Relaxed surfaces of Pd3Pt3BeTe2 (P-62m)

Miller indices refer to the conventional cell with roughly a = 6.8 Å, c = 3.7 Å. A slab's termination, or an adsorbate's site, needn't be the most stable one. Unless it was free, the lattice is the bulk crystal's, which may come from another functional.

A (10-10) slab (2 Be, 6 Pd, 6 Pt and 4 Te atoms), relaxed in RPBE:
18
Lattice="3.7454 0 0 0 6.9192 0 0 0 24.6433" pbc="T T F"
Te 1.873 3.352 7.2
Pd 0 5.331 7.43
Pt 1.873 0.634 7.878
Pd 0 2.549 9.032
Be 0 0.046 9.271
Pt 1.873 5.327 9.491
Pt 1.873 0.99 10.643
Te 1.873 3.543 11.407
Pd 0 5.905 11.589
Pd 0 2.445 13.054
Te 1.873 0.083 13.237
Pt 1.873 4.45 14.001
Pt 1.873 1.868 15.153
Be 0 3.506 15.372
Pd 0 6.008 15.611
Pt 1.873 4.093 16.765
Pd 0 1.871 17.213
Te 1.873 6.812 17.443

A (10-10) slab with O added as an adsorbate (4 Be, 1 O, 12 Pd, 12 Pt and 8 Te atoms), relaxed in RPBE with the first 18 atoms held:
37
Lattice="-7.4908 0 0 -3.7454 -6.9192 0 0 0 24.6433" pbc="T T F"
Te -9.363 -3.567 5.95
Te -5.618 -3.567 5.95
Pd -7.491 -1.589 6.18
Pd -3.745 -1.589 6.18
Pt -9.363 -6.286 6.628
Pt -5.618 -6.286 6.628
Pd -7.491 -4.371 7.782
Pd -3.745 -4.371 7.782
Be -7.491 -6.873 8.021
Be -3.745 -6.873 8.021
Pt -5.618 -1.592 8.241
Pt -1.873 -1.592 8.241
Pt -9.363 -5.929 9.393
Pt -5.618 -5.929 9.393
Te -5.618 -3.377 10.157
Te -1.873 -3.377 10.157
Pd -7.491 -1.014 10.339
Pd -3.745 -1.014 10.339
Pd -7.48 -4.508 11.869
Pd -3.757 -4.508 11.869
Te -9.363 -6.81 11.977
Te -5.618 -6.788 12.013
Pt -5.618 -2.463 12.722
Pt -1.873 -2.492 12.754
Pt -9.363 -5.087 13.962
Pt -5.618 -5.012 14.046
Be -7.493 -3.345 14.095
Be -3.743 -3.345 14.095
Pd -7.583 -0.826 14.337
Pd -3.653 -0.826 14.337
Pt -1.873 -2.721 15.525
Pt -5.618 -2.645 15.468
Pd -7.522 -4.729 16.122
Pd -3.714 -4.729 16.122
Te -5.618 -0.044 16.069
Te -5.618 -6.671 16.187
O -9.363 -3.897 17.112

A (10-10) slab with O added as an adsorbate (4 Be, 1 O, 12 Pd, 12 Pt and 8 Te atoms), relaxed in RPBE with the first 18 atoms held:
37
Lattice="-7.4908 0 0 -3.7454 -6.9192 0 0 0 24.6433" pbc="T T F"
Te -9.363 -3.567 5.95
Te -5.618 -3.567 5.95
Pd -7.491 -1.589 6.18
Pd -3.745 -1.589 6.18
Pt -9.363 -6.286 6.628
Pt -5.618 -6.286 6.628
Pd -7.491 -4.371 7.782
Pd -3.745 -4.371 7.782
Be -7.491 -6.873 8.021
Be -3.745 -6.873 8.021
Pt -5.618 -1.592 8.241
Pt -1.873 -1.592 8.241
Pt -9.363 -5.929 9.393
Pt -5.618 -5.929 9.393
Te -5.618 -3.377 10.157
Te -1.873 -3.377 10.157
Pd -7.491 -1.014 10.339
Pd -3.745 -1.014 10.339
Pd -7.485 -4.46 11.779
Pd -3.751 -4.46 11.779
Te -9.363 -6.885 11.971
Te -5.618 -6.875 11.976
Pt -5.618 -2.465 12.828
Pt -1.873 -2.458 12.79
Pt -9.363 -5.036 13.817
Pt -5.618 -5.089 13.871
Be -7.503 -3.484 14.129
Be -3.733 -3.484 14.129
Pd -7.572 -1.009 14.53
Pd -3.664 -1.009 14.53
Pt -5.618 -2.963 15.543
Pt -1.873 -3.03 15.604
Pd -7.594 -5.222 15.932
Pd -3.642 -5.222 15.932
Te -5.618 -0.358 16.349
Te -1.873 -0.005 16.285
O -1.873 -1.775 17.229

A (10-10) slab with OH added as an adsorbate (4 Be, 1 H, 1 O, 12 Pd, 12 Pt and 8 Te atoms), relaxed in RPBE with the first 18 atoms held:
38
Lattice="-7.4908 0 0 -3.7454 -6.9192 0 0 0 24.6433" pbc="T T F"
Te -9.363 -3.567 5.95
Te -5.618 -3.567 5.95
Pd -7.491 -1.589 6.18
Pd -3.745 -1.589 6.18
Pt -9.363 -6.286 6.628
Pt -5.618 -6.286 6.628
Pd -7.491 -4.371 7.782
Pd -3.745 -4.371 7.782
Be -7.491 -6.873 8.021
Be -3.745 -6.873 8.021
Pt -5.618 -1.592 8.241
Pt -1.873 -1.592 8.241
Pt -9.363 -5.929 9.393
Pt -5.618 -5.929 9.393
Te -5.618 -3.377 10.157
Te -1.873 -3.377 10.157
Pd -7.491 -1.014 10.339
Pd -3.745 -1.014 10.339
Pd -3.752 -4.475 11.808
Pd -7.499 -4.522 11.856
Te -9.364 -6.839 11.997
Te -5.616 -6.825 11.984
Pt -1.871 -2.475 12.726
Pt -5.64 -2.511 12.808
Pt -9.443 -5.043 13.946
Pt -5.557 -5.078 13.958
Be -7.495 -3.405 14.101
Be -3.743 -3.364 14.119
Pd -7.442 -0.863 14.329
Pd -3.774 -0.866 14.321
Pt -5.633 -2.77 15.54
Pt -1.833 -2.715 15.474
Pd -7.526 -4.934 15.96
Pd -3.662 -4.807 16.121
Te -1.862 -0.026 16.086
Te -9.386 -6.849 16.159
O -5.106 -3.612 17.437
H -4.6 -2.93 17.911

A (10-10) slab with OH added as an adsorbate (4 Be, 1 H, 1 O, 12 Pd, 12 Pt and 8 Te atoms), relaxed in RPBE with the first 18 atoms held:
38
Lattice="-7.4908 0 0 -3.7454 -6.9192 0 0 0 24.6433" pbc="T T F"
Te -9.363 -3.567 5.95
Te -5.618 -3.567 5.95
Pd -7.491 -1.589 6.18
Pd -3.745 -1.589 6.18
Pt -9.363 -6.286 6.628
Pt -5.618 -6.286 6.628
Pd -7.491 -4.371 7.782
Pd -3.745 -4.371 7.782
Be -7.491 -6.873 8.021
Be -3.745 -6.873 8.021
Pt -5.618 -1.592 8.241
Pt -1.873 -1.592 8.241
Pt -9.363 -5.929 9.393
Pt -5.618 -5.929 9.393
Te -5.618 -3.377 10.157
Te -1.873 -3.377 10.157
Pd -7.491 -1.014 10.339
Pd -3.745 -1.014 10.339
Pd -7.494 -4.497 11.836
Pd -3.742 -4.497 11.836
Te -9.363 -6.833 12
Te -5.618 -6.828 11.979
Pt -1.873 -2.47 12.729
Pt -5.618 -2.51 12.801
Pt -5.618 -5.085 13.951
Pt -9.363 -5.034 13.956
Be -7.493 -3.388 14.111
Be -3.743 -3.388 14.111
Pd -7.439 -0.865 14.322
Pd -3.797 -0.865 14.322
Pt -5.618 -2.791 15.524
Pt -1.873 -2.71 15.476
Pd -7.54 -4.869 16.057
Pd -3.696 -4.869 16.057
Te -1.873 -0.039 16.058
Te -9.363 -6.839 16.172
O -5.618 -3.769 17.401
H -5.618 -3.087 18.096

A (10-10) slab (4 Be, 12 Pd, 12 Pt and 8 Te atoms), relaxed in RPBE with the first 18 atoms held:
36
Lattice="-7.4908 0 0 -3.7454 -6.9192 0 0 0 24.6433" pbc="T T F"
Te -9.363 -3.567 5.95
Te -5.618 -3.567 5.95
Pd -7.491 -1.589 6.18
Pd -3.745 -1.589 6.18
Pt -9.363 -6.286 6.628
Pt -5.618 -6.286 6.628
Pd -7.491 -4.371 7.782
Pd -3.745 -4.371 7.782
Be -7.491 -6.873 8.021
Be -3.745 -6.873 8.021
Pt -5.618 -1.592 8.241
Pt -1.873 -1.592 8.241
Pt -9.363 -5.929 9.393
Pt -5.618 -5.929 9.393
Te -5.618 -3.377 10.157
Te -1.873 -3.377 10.157
Pd -7.491 -1.014 10.339
Pd -3.745 -1.014 10.339
Pd -7.491 -4.478 11.805
Pd -3.746 -4.478 11.807
Te -9.363 -6.833 11.986
Te -5.618 -6.834 11.986
Pt -5.62 -2.471 12.746
Pt -1.872 -2.472 12.746
Pt -9.364 -5.047 13.904
Pt -5.619 -5.047 13.903
Be -7.492 -3.409 14.122
Be -3.746 -3.41 14.12
Pd -7.492 -0.91 14.349
Pd -3.746 -0.908 14.345
Pt -5.618 -2.814 15.511
Pt -1.875 -2.814 15.511
Pd -7.492 -5.03 15.967
Pd -3.746 -5.031 15.966
Te -5.619 -0.095 16.178
Te -1.874 -0.095 16.179
